Relaxed structures: Im-3m V(110) on Pbcn V2C(110)

6 cells of V(110) on 1 of V2C(110), with [1-1-1] along [001]; the film is strained by +0.0% and −3.1% in the plane and +2.4% along its normal. The learned potential PET-MAD placed the film on the substrate, for up to three pairs of terminations. DFT then relaxed up to 6 Å on each side of the interface, with the rest of the substrate held and the rest of the film rigid, and the same atoms of each slab alone.

The interface (C16V68), relaxed in r2SCAN+rVV10:
84
Lattice="4.997 0 0 0 7.2938 0 0 0 38.4" pbc="T T F"
V 0.065 2.367 6.653
V 2.433 6.012 6.652
V 2.068 0.983 7.363
V 0.432 4.63 7.362
C 3.742 1.765 8.017
V 2.838 3.602 8.028
C 3.756 5.414 8.015
V 4.665 7.248 8.027
C 1.259 0.63 9.094
V 0.37 2.442 9.052
C 1.244 4.274 9.093
V 2.13 6.09 9.053
V 2.92 1.405 9.889
V 4.579 5.049 9.887
V 0.363 0.157 10.804
V 2.137 3.804 10.804
V 4.62 2.755 11.648
V 2.876 6.402 11.647
C 3.743 0.923 11.672
C 3.753 4.571 11.672
V 2.12 1.587 12.613
C 1.249 3.424 12.556
V 0.379 5.233 12.613
C 1.249 7.07 12.556
V 4.618 0.532 13.441
V 2.877 4.179 13.441
V 0.379 2.932 14.327
V 2.12 6.579 14.327
V 4.627 5.517 15.149
C 3.766 0.039 15.198
V 2.883 1.871 15.153
C 3.742 3.692 15.204
V 0.413 0.699 16.145
C 1.235 2.55 16.08
C 1.264 6.177 16.106
V 2.116 4.348 16.174
V 2.922 6.912 16.95
V 4.601 3.332 16.976
V 2.134 2.111 17.84
V 0.463 5.734 17.92
V 4.606 1.038 18.619
C 3.814 6.48 18.736
C 3.706 2.819 18.763
V 2.934 4.697 18.933
V 0.44 3.546 19.39
V 2.076 7.238 19.389
C 1.241 1.723 19.57
C 1.301 5.391 19.876
V 3.015 2.007 20.566
V 4.664 6.295 20.58
V 0.398 1.424 21.372
V 1.343 4.032 21.504
V 3.838 4.066 21.55
V 2.331 6.34 21.573
V 3.744 0.394 23.314
V 0.311 5.289 23.43
V 1.21 0.352 23.454
V 2.049 2.701 23.475
V 4.552 2.784 23.506
V 2.806 5.165 23.608
V 0.339 1.575 25.571
V 2.846 1.597 25.598
V 3.675 4 25.644
V 4.484 6.437 25.596
V 1.993 6.466 25.604
V 1.169 4.011 25.653
V 1.176 0.373 27.759
V 3.675 0.373 27.759
V 2.009 2.805 27.759
V 4.507 2.805 27.759
V 0.343 5.236 27.759
V 2.842 5.236 27.759
V 0.343 1.587 29.928
V 2.842 1.587 29.928
V 1.176 4.019 29.928
V 3.675 4.019 29.928
V 2.009 6.45 29.928
V 4.507 6.45 29.928
V 1.175 0.371 31.946
V 3.674 0.371 31.946
V 2.008 2.802 31.946
V 4.506 2.802 31.946
V 0.342 5.234 31.946
V 2.841 5.234 31.946

The strained slab of Im-3m V(110) alone (V36), relaxed in r2SCAN+rVV10:
36
Lattice="4.997 0 0 0 7.2938 0 0 0 24" pbc="T T F"
V 0.375 1.471 6.753
V 2.874 1.471 6.753
V 1.208 3.902 6.753
V 3.706 3.902 6.753
V 2.041 6.334 6.753
V 4.539 6.334 6.753
V 1.208 0.255 8.789
V 3.706 0.255 8.789
V 2.04 2.687 8.789
V 4.539 2.687 8.789
V 0.375 5.118 8.789
V 2.873 5.118 8.789
V 0.375 1.471 10.915
V 2.873 1.471 10.915
V 1.208 3.902 10.915
V 3.706 3.902 10.915
V 2.041 6.333 10.915
V 4.539 6.333 10.915
V 1.208 0.255 13.068
V 3.707 0.255 13.068
V 2.041 2.686 13.068
V 4.54 2.686 13.068
V 0.376 5.117 13.068
V 2.874 5.117 13.068
V 0.376 1.469 15.237
V 2.874 1.469 15.237
V 1.208 3.9 15.237
V 3.707 3.9 15.237
V 2.041 6.331 15.237
V 4.54 6.331 15.237
V 1.208 0.252 17.255
V 3.706 0.252 17.255
V 2.04 2.684 17.255
V 4.539 2.684 17.255
V 0.375 5.115 17.255
V 2.873 5.115 17.255

The interface (C16V68), relaxed in r2SCAN+rVV10:
84
Lattice="4.997 0 0 0 7.2938 0 0 0 38.4" pbc="T T F"
V 2.119 1.084 6.569
V 0.383 4.744 6.569
C 3.785 1.781 7.118
C 3.711 5.429 7.12
V 2.959 3.584 7.401
V 4.543 7.229 7.404
V 0.412 2.427 8.11
V 2.09 6.074 8.113
C 1.257 0.61 8.213
C 1.245 4.255 8.209
V 2.92 1.356 9.059
V 4.579 5.002 9.06
V 0.382 0.175 9.947
V 2.118 3.822 9.945
C 3.748 0.918 10.83
V 4.625 2.754 10.779
C 3.748 4.566 10.83
V 2.871 6.401 10.78
C 1.249 3.424 11.708
C 1.249 7.07 11.708
V 2.12 1.587 11.765
V 0.379 5.233 11.765
V 4.618 0.532 12.592
V 2.877 4.179 12.592
V 0.379 2.932 13.479
V 2.12 6.579 13.479
V 2.877 1.877 14.306
V 4.618 5.524 14.306
C 3.748 0.041 14.363
C 3.748 3.687 14.363
C 1.242 2.56 15.229
V 0.387 0.711 15.308
V 2.122 4.37 15.309
C 1.244 6.191 15.271
V 4.624 3.343 16.113
V 2.891 6.931 16.127
V 2.071 2.093 16.994
V 0.472 5.713 17.098
V 4.58 1.06 17.828
C 3.724 2.872 17.796
C 3.785 6.498 17.879
V 2.91 4.72 18.101
V 0.371 3.527 18.748
V 2.134 7.222 18.747
C 1.183 1.692 18.771
C 1.315 5.344 19.102
V 2.9 2.358 19.501
V 4.652 6.244 19.646
V 0.612 1.508 20.743
V 1.423 4.013 21.006
V 2.257 6.179 21.011
V 3.95 3.922 21.147
V 3.214 1.123 21.385
V 4.841 6.323 21.837
V 4.707 2.625 23.272
V 2.209 2.675 23.28
V 2.985 5.036 23.348
V 1.387 0.3 23.372
V 3.791 0.234 23.546
V 0.52 4.983 23.488
V 2.989 1.447 25.507
V 0.499 1.469 25.527
V 1.328 3.872 25.504
V 3.821 3.858 25.516
V 2.131 6.291 25.565
V 4.642 6.299 25.615
V 1.327 0.232 27.684
V 3.826 0.232 27.684
V 2.16 2.663 27.684
V 4.659 2.663 27.684
V 0.494 5.095 27.684
V 2.993 5.095 27.684
V 0.494 1.446 29.853
V 2.993 1.446 29.853
V 1.327 3.877 29.853
V 3.826 3.877 29.853
V 2.16 6.309 29.853
V 4.659 6.309 29.853
V 1.326 0.23 31.872
V 3.825 0.23 31.872
V 2.159 2.661 31.872
V 4.658 2.661 31.872
V 0.494 5.092 31.872
V 2.992 5.092 31.872

The interface (C16V68), relaxed in r2SCAN+rVV10:
84
Lattice="4.997 0 0 0 7.2938 0 0 0 38.4" pbc="T T F"
C 3.866 1.884 6.551
C 3.63 5.527 6.55
V 4.492 0.021 6.671
V 3.002 3.667 6.67
C 1.235 0.598 7.333
C 1.265 4.245 7.334
V 0.46 2.433 7.503
V 2.04 6.079 7.503
V 2.886 1.327 8.208
V 4.612 4.973 8.208
V 0.358 0.169 9.177
V 2.143 3.816 9.177
C 3.733 0.919 10.034
V 4.634 2.741 9.986
C 3.764 4.566 10.034
V 2.863 6.388 9.985
C 1.256 3.413 10.933
C 1.243 7.06 10.934
V 2.118 1.576 10.971
V 0.382 5.222 10.969
V 4.618 0.532 11.804
V 2.877 4.179 11.804
V 0.379 2.932 12.69
V 2.12 6.579 12.69
V 2.877 1.877 13.518
V 4.618 5.524 13.518
C 3.748 0.041 13.575
C 3.748 3.687 13.575
C 1.243 2.565 14.448
V 0.381 0.723 14.505
V 2.116 4.373 14.505
C 1.246 6.205 14.462
V 2.878 6.956 15.341
V 4.62 3.331 15.352
V 2.143 2.079 16.196
V 0.387 5.684 16.237
V 4.619 1.017 16.971
C 3.748 2.833 17.123
V 2.872 4.663 17.07
C 3.762 6.479 17.111
C 1.253 1.701 17.887
C 1.235 5.354 18.026
V 2.145 7.152 18.109
V 0.304 3.524 18.249
V 2.822 2.36 18.851
V 4.642 6.143 18.896
V 0.262 1.228 19.525
V 2.458 4.801 19.554
V 3.147 0.181 20.914
V 1.5 2.618 21.183
V 3.938 2.641 21.188
V 4.863 4.901 21.208
V 0.684 7.225 21.309
V 2.379 5.053 21.732
V 2.284 1.353 23.335
V 4.776 1.38 23.355
V 0.595 3.769 23.41
V 3.974 6.29 23.421
V 3.122 3.732 23.499
V 1.419 6.259 23.49
V 0.601 0.164 25.529
V 3.924 2.599 25.539
V 3.099 0.189 25.56
V 1.427 2.591 25.565
V 2.275 5.036 25.606
V 4.763 5.02 25.59
V 2.274 1.39 27.706
V 4.773 1.39 27.706
V 0.609 3.822 27.706
V 3.107 3.822 27.706
V 1.441 6.253 27.706
V 3.94 6.253 27.706
V 0.608 0.173 29.875
V 3.107 0.173 29.875
V 1.441 2.604 29.875
V 3.94 2.604 29.875
V 2.274 5.035 29.875
V 4.773 5.035 29.875
V 2.273 1.388 31.893
V 4.772 1.388 31.893
V 0.608 3.819 31.893
V 3.106 3.819 31.893
V 1.44 6.25 31.893
V 3.939 6.25 31.893
